Relaxed structures from a DFT study of gaseous As(SH)3; name: tris(sulfanyl)arsine

They can include metastable forms and fragments. An ion may have rearranged or come apart. Learned potentials proposed many of the starting structures.

The neutral form of As(SH)3 (1 As, 3 H and 3 S atoms, singlet), relaxed in ωB97X-D3(BJ):
7
pbc="F F F"
As -0.49 -0.174 0.323
S -0.482 -0.287 -1.9
H -1.171 -1.437 -1.944
S 0.283 1.91 0.456
H -0.939 2.461 0.505
S 1.478 -1.173 0.617
H 1.321 -1.3 1.943

The cation of As(SH)3 (1 As, 3 H and 3 S atoms, charge +1, doublet), relaxed in ωB97X-D3(BJ):
7
pbc="F F F"
As -0.296 -0.104 0.195
S -0.673 -0.223 -1.931
H -1.059 -1.511 -1.864
S 0.266 1.936 0.638
H -0.968 2.406 0.376
S 1.413 -1.355 0.629
H 1.318 -1.15 1.956

The anion of As(SH)3 (1 As, 3 H and 3 S atoms, charge -1, doublet), relaxed in ωB97X-D3(BJ):
7
pbc="F F F"
As -0.149 -0.382 -0.149
S -1.405 -0.093 -2.269
H -1.147 -1.362 -2.611
S -0.231 1.842 -0.075
H 0.179 1.921 1.198
S 1.497 -0.319 1.814
H 1.255 -1.607 2.092
